Relaxed structures: Fm-3m MgS(100) on P-3m1 CaMg2N2(0001)

5 cells of MgS(100) on 6 of CaMg2N2(0001), with [011] along [11-20]; the film is strained by +0.0% and −3.8% in the plane and +1.4% along its normal. The learned potential PET-MAD placed the film on the substrate, for up to three pairs of terminations. DFT then relaxed up to 6 Å on each side of the interface, with the rest of the substrate held and the rest of the film rigid, and the same atoms of each slab alone.

The interface (18 Ca, 71 Mg, 36 N and 35 S atoms), relaxed in r2SCAN+rVV10:
160
Lattice="3.5231 0 0 0 18.3068 0 0 0 50.4" pbc="T T F"
Mg 1.762 1.019 7.654
Mg 0 4.07 7.654
Mg 1.762 7.121 7.654
Mg 0 10.172 7.654
Mg 1.762 13.223 7.654
Mg 0 16.274 7.654
N 0.001 2.035 8.246
N 1.762 5.086 8.246
N 0.001 8.137 8.246
N 1.762 11.188 8.246
N 0.001 14.239 8.246
N 1.762 17.291 8.246
Ca 0.007 0.004 9.847
Ca 1.768 3.055 9.847
Ca 0.007 6.106 9.847
Ca 1.768 9.157 9.847
Ca 0.007 12.209 9.847
Ca 1.768 15.26 9.847
N 1.763 1.017 11.473
N 0.001 4.068 11.473
N 1.763 7.119 11.473
N 0.001 10.17 11.473
N 1.763 13.221 11.473
N 0.001 16.272 11.473
Mg 0.001 2.034 12.018
Mg 1.762 5.085 12.018
Mg 0.001 8.136 12.018
Mg 1.762 11.188 12.018
Mg 0.001 14.239 12.018
Mg 1.762 17.29 12.018
Mg 1.762 1.017 13.708
Mg 0 4.068 13.708
Mg 1.762 7.119 13.708
Mg 0 10.171 13.708
Mg 1.762 13.222 13.708
Mg 0 16.273 13.708
N 0 2.034 14.266
N 1.762 5.085 14.266
N 0 8.136 14.266
N 1.762 11.188 14.266
N 0 14.239 14.266
N 1.762 17.29 14.266
Ca 0 0 15.882
Ca 1.762 3.051 15.882
Ca 0 6.102 15.882
Ca 1.762 9.153 15.882
Ca 0 12.204 15.882
Ca 1.762 15.256 15.882
N 1.762 1.017 17.499
N 0 4.068 17.499
N 1.762 7.119 17.499
N 0 10.171 17.499
N 1.762 13.222 17.499
N 0 16.273 17.499
Mg 0 2.034 18.057
Mg 1.762 5.085 18.057
Mg 0 8.136 18.057
Mg 1.762 11.188 18.057
Mg 0 14.239 18.057
Mg 1.762 17.29 18.057
Mg 1.765 7.118 19.712
Mg 0.003 10.176 19.722
Mg 1.759 13.225 19.737
Mg 1.751 1.015 19.813
Mg 0.009 4.069 19.755
Mg 3.52 16.267 19.811
N 1.771 5.082 20.301
N 0.004 8.122 20.255
N 1.763 11.187 20.26
N 3.52 14.233 20.297
N 3.518 2.037 20.39
N 1.755 17.312 20.41
Ca 1.774 9.162 21.833
Ca 1.804 3.15 21.934
Ca 0.007 6.161 21.873
Ca 3.514 12.186 21.881
Ca 1.752 15.175 21.996
Ca 3.461 18.224 22.051
N 3.505 10.157 23.314
N 0.013 4.147 23.448
N 1.8 7.194 23.441
N 1.774 13.141 23.491
N 3.464 16.184 23.506
Mg 0.041 8.196 24.023
Mg 1.733 11.098 23.98
Mg 1.755 5.22 24.068
N 1.903 0.992 24.151
Mg 0.015 14.091 24.198
Mg 0.136 2.225 24.305
Mg 1.685 17.118 24.274
Mg 2.043 0.878 26.276
S 0.334 2.676 26.946
S 0.374 6.292 26.927
S 0.403 9.993 26.932
S 0.372 13.68 26.93
S 0.426 17.294 26.893
Mg 2.12 8.12 27.117
Mg 2.134 4.441 27.218
Mg 2.159 11.863 27.15
Mg 2.174 15.527 27.179
Mg 0.382 2.57 29.607
Mg 0.382 6.299 29.624
S 2.152 8.15 29.64
Mg 0.392 9.985 29.602
S 2.149 11.832 29.648
Mg 0.386 13.69 29.646
Mg 0.398 17.4 29.559
S 2.152 0.832 29.675
S 2.137 4.479 29.677
S 2.153 15.497 29.661
Mg 2.149 0.835 32.269
S 0.388 2.666 32.269
Mg 2.149 4.496 32.269
S 0.388 6.327 32.269
Mg 2.149 8.158 32.269
S 0.388 9.988 32.269
Mg 2.149 11.819 32.269
S 0.388 13.65 32.269
Mg 2.149 15.48 32.269
S 0.388 17.311 32.269
S 2.149 0.835 34.895
Mg 0.388 2.666 34.895
S 2.149 4.496 34.895
Mg 0.388 6.327 34.895
S 2.149 8.158 34.895
Mg 0.388 9.988 34.895
S 2.149 11.819 34.895
Mg 0.388 13.65 34.895
S 2.149 15.48 34.895
Mg 0.388 17.311 34.895
Mg 2.149 0.835 37.52
S 0.388 2.666 37.52
Mg 2.149 4.496 37.52
S 0.388 6.327 37.52
Mg 2.149 8.158 37.52
S 0.388 9.988 37.52
Mg 2.149 11.819 37.52
S 0.388 13.65 37.52
Mg 2.149 15.48 37.52
S 0.388 17.311 37.52
S 2.148 0.832 40.112
S 2.148 4.493 40.112
S 2.148 8.155 40.112
S 2.148 11.816 40.112
S 2.148 15.477 40.112
Mg 0.386 2.664 40.199
Mg 0.386 6.325 40.199
Mg 0.386 9.987 40.199
Mg 0.386 13.648 40.199
Mg 0.386 17.309 40.199
Mg 2.146 0.833 42.641
Mg 2.146 4.494 42.641
Mg 2.146 8.155 42.641
Mg 2.146 11.817 42.641
Mg 2.146 15.478 42.641
S 0.386 2.661 42.835
S 0.386 6.322 42.835
S 0.386 9.984 42.835
S 0.386 13.645 42.835
S 0.386 17.306 42.835

The strained slab of Fm-3m MgS(100) alone (35 Mg and 35 S atoms), relaxed in r2SCAN+rVV10:
70
Lattice="3.5231 0 0 0 18.3068 0 0 0 30.24" pbc="T T F"
S 0.394 2.662 7.169
S 0.394 6.323 7.169
S 0.394 9.984 7.169
S 0.394 13.646 7.169
S 0.394 17.307 7.169
Mg 2.156 0.831 7.365
Mg 2.156 4.492 7.365
Mg 2.156 8.154 7.365
Mg 2.156 11.815 7.365
Mg 2.156 15.477 7.365
Mg 0.395 2.662 9.822
Mg 0.395 6.324 9.822
Mg 0.395 9.985 9.822
Mg 0.395 13.646 9.822
Mg 0.395 17.308 9.822
S 2.156 0.832 9.889
S 2.156 4.493 9.889
S 2.156 8.154 9.889
S 2.156 11.816 9.889
S 2.156 15.477 9.889
Mg 2.157 0.833 12.494
S 0.395 2.663 12.494
Mg 2.157 4.494 12.494
S 0.395 6.325 12.494
Mg 2.157 8.155 12.494
S 0.395 9.986 12.494
Mg 2.157 11.817 12.494
S 0.395 13.648 12.494
Mg 2.157 15.478 12.494
S 0.395 17.309 12.494
S 2.157 0.833 15.12
Mg 0.395 2.663 15.12
S 2.157 4.494 15.12
Mg 0.395 6.325 15.12
S 2.157 8.155 15.12
Mg 0.395 9.986 15.12
S 2.157 11.817 15.12
Mg 0.395 13.648 15.12
S 2.157 15.478 15.12
Mg 0.395 17.309 15.12
Mg 2.157 0.833 17.745
S 0.395 2.663 17.745
Mg 2.157 4.494 17.745
S 0.395 6.325 17.745
Mg 2.157 8.155 17.745
S 0.395 9.986 17.745
Mg 2.157 11.817 17.745
S 0.395 13.648 17.745
Mg 2.157 15.478 17.745
S 0.395 17.309 17.745
S 2.156 0.83 20.337
S 2.156 4.491 20.337
S 2.156 8.152 20.337
S 2.156 11.814 20.337
S 2.156 15.475 20.337
Mg 0.394 2.662 20.424
Mg 0.394 6.323 20.424
Mg 0.394 9.985 20.424
Mg 0.394 13.646 20.424
Mg 0.394 17.307 20.424
Mg 2.154 0.831 22.866
Mg 2.154 4.492 22.866
Mg 2.154 8.153 22.866
Mg 2.154 11.815 22.866
Mg 2.154 15.476 22.866
S 0.394 2.659 23.06
S 0.394 6.32 23.06
S 0.394 9.982 23.06
S 0.394 13.643 23.06
S 0.394 17.304 23.06
